Relaxed point defects in Zr4Ir2In5 (P2/m)

Each is one defect in a periodic cell, named by the atoms that it adds and removes. Nearby atoms may have rearranged, and its site needn't be the most stable one. Unless it was free, the lattice is the bulk crystal's, which may come from another functional.

One interstitial O atom (In10Ir4OZr8), relaxed in r2SCAN with the lattice free:
23
Lattice="0 -6.9437 0.0001 -7.4218 -6.9437 -0.0296 0.586 10.4155 -9.3823" pbc="T T T"
O -3.129 -0.004 -9.393
In 0.582 5.443 -9.378
In 0.582 8.435 -9.378
Zr -4.644 3.468 -8.12
In -1.943 1.916 -7.981
In -1.943 5.019 -7.981
Zr -4.518 -0.004 -7.877
In -6.752 -5.064 -6.317
In -6.752 -1.888 -6.317
Ir -3.897 -1.927 -6.046
Ir -3.897 1.919 -6.046
Zr -1.876 -0.004 -5.466
Zr -1.773 3.468 -4.905
Zr -5.071 -6.948 -4.499
Zr -4.968 -3.476 -3.938
Ir -2.947 -5.399 -3.358
Ir -2.947 -1.553 -3.358
In -0.092 -1.592 -3.087
In -0.092 1.584 -3.087
Zr -2.327 -3.476 -1.527
In -4.901 -8.499 -1.423
In -4.901 -5.397 -1.423
Zr -2.2 -6.948 -1.284
